Relaxed structures from a DFT study of a vacancy of In next to interstitial H in In2O3 (Ia-3); on the In site with 6 O at a mean 2.19 Å

They can include metastable forms, forms that only their symmetry keeps from distorting, and reference structures, such as a clean host or a free molecule. Many lattices were held, and may come from another functional. Learned potentials proposed many of the starting structures, and made any amorphous part.

A supercell with the defect (1 H, 63 In and 96 O atoms, charge -1, net moment 1 μB), relaxed in HSE06:
160
Lattice="0 -10.157 -10.157 0 -10.157 10.157 -10.157 0 10.157" pbc="T T T"
In -2.194 -10.131 -7.593
O -0.983 -11.619 -6.407
O -1.392 -8.842 -6.077
In -2.54 -12.363 -5.077
In -0.028 -10.145 -5.076
H -2.912 -8.47 -4.754
O -3.587 -8.862 -4.161
O -1.428 -13.905 -4.093
O -4.108 -11.567 -3.73
O -1.345 -11.15 -3.642
O -0.827 -6.367 -3.632
In -2.207 -5.121 -2.588
In -2.192 -15.244 -2.533
In -2.857 -10.184 -2.515
In -5.077 -12.694 -2.196
O -3.734 -14.262 -1.431
O -6.419 -11.123 -1.424
O -1.332 -9.199 -1.413
O -4.096 -8.748 -1.392
O -0.972 -13.82 -1.316
O -0.971 -3.656 -1.348
O -1.419 -16.582 -0.976
O -3.656 -11.506 -0.961
O -1.425 -6.433 -0.934
In -0.013 -15.259 0.027
In -2.544 -13.054 0.008
In -7.623 -12.347 0.001
In -5.079 -10.147 -0.015
In -2.535 -7.965 -0.008
In -5.072 -5.082 -0.01
In -0.011 -5.074 -0.009
In -2.532 -2.882 -0.003
O -3.676 -16.58 0.898
O -1.418 -11.526 0.973
O -6.492 -8.813 0.966
O -3.664 -6.43 0.972
O -1.425 -1.337 0.979
O -0.966 -18.888 1.306
O -4.14 -13.788 1.317
O -6.048 -11.571 1.34
O -8.814 -11.122 1.422
O -3.728 -9.188 1.398
O -0.966 -8.752 1.35
O -6.427 -6.046 1.435
O -1.348 -4.107 1.425
O -4.113 -3.664 1.355
O -1.367 -14.311 1.476
In -0.009 -12.716 2.214
In -5.077 -7.615 2.191
In -0.008 -2.54 2.199
In -3.025 -15.231 2.527
In -7.258 -10.162 2.536
In -2.188 -10.156 2.536
In -2.886 -5.078 2.537
In -5.093 -12.688 2.899
In -10.151 -7.707 2.908
In -5.084 -2.551 2.881
O -1.255 -16.082 3.466
O -4.263 -16.52 3.613
O -6.437 -14.241 3.663
O -9.194 -13.818 3.74
O -0.959 -11.564 3.731
O -3.731 -11.101 3.651
O -8.773 -9.216 3.669
O -6.034 -8.727 3.734
O -4.105 -6.501 3.735
O -1.348 -6.044 3.66
O -6.433 -4.117 3.663
O -3.745 -0.983 3.655
O -3.668 -13.841 4.108
O -6.497 -11.486 4.117
O -1.416 -8.807 4.11
O -8.759 -6.447 4.119
O -3.662 -3.742 4.116
In -5.035 -15.26 5.1
In -7.616 -13.044 5.084
In -2.531 -12.336 5.075
In -5.074 -10.153 5.08
In -7.618 -7.976 5.086
In -2.536 -7.27 5.078
In -5.079 -5.087 5.077
In -7.616 -2.884 5.087
In -10.125 -5.091 5.162
O -1.407 -13.852 6.033
O -8.747 -11.507 6.048
O -3.653 -8.808 6.045
O -6.505 -6.421 6.039
O -6.541 -16.576 6.054
O -6.066 -13.799 6.427
O -4.103 -11.571 6.424
O -9.174 -8.755 6.43
O -0.965 -6.508 6.421
O -6.029 -3.658 6.419
O -6.358 -19.332 6.503
O -8.824 -14.273 6.51
O -1.336 -11.1 6.496
O -6.415 -9.19 6.504
O -3.732 -6.051 6.501
O -8.775 -4.06 6.528
O -3.88 -16.095 6.659
In -5.037 -17.715 7.255
In -10.154 -12.708 7.28
In -0.009 -12.685 7.279
In -5.077 -7.619 7.268
In -7.268 -15.241 7.618
In -7.965 -10.166 7.616
In -2.886 -10.155 7.617
In -7.269 -5.078 7.622
In -10.145 -17.772 7.963
In -5.07 -12.707 7.963
In -10.152 -7.6 7.954
O -6.425 -11.133 8.738
O -1.339 -9.183 8.719
O -6.066 -16.668 8.837
O -8.821 -16.198 8.751
O -3.719 -14.237 8.771
O -9.186 -11.59 8.821
O -4.111 -8.739 8.806
O -6.049 -6.503 8.792
O -8.79 -6.036 8.765
O -9.18 -1.409 8.809
O -8.727 -18.97 9.184
O -6.507 -13.898 9.196
O -3.655 -11.488 9.19
O -8.738 -8.815 9.189
O -6.501 -3.722 9.179
In -2.543 -7.969 10.149
In -5.094 -5.082 10.132
In -7.621 -17.426 10.164
In -7.621 -12.365 10.163
In -10.152 -10.163 10.16
In -5.079 -10.157 10.157
In -0.003 -10.159 10.151
In -7.63 -7.267 10.158
O -8.753 -13.904 11.146
O -6.504 -8.811 11.126
O -8.742 -3.726 11.128
O -9.196 -16.683 11.526
O -6.054 -11.582 11.499
O -9.202 -6.494 11.508
O -6.453 -6.034 11.536
O -8.817 -11.141 11.584
O -3.739 -9.187 11.577
In -5.086 -7.607 12.349
In -7.977 -15.259 12.716
In -7.277 -10.157 12.687
In -7.958 -5.069 12.696
In -10.156 -7.613 13.041
O -8.811 -9.184 13.811
O -9.199 -13.84 13.916
O -6.055 -8.758 13.888
O -6.513 -11.514 14.256
O -8.739 -6.423 14.26
In -5.092 -10.18 15.214
In -10.145 -10.145 15.237
In -7.601 -7.954 15.228
In -10.154 -5.08 15.236
O -8.722 -11.48 16.205
O -9.156 -8.726 16.578
In -7.938 -10.141 17.769
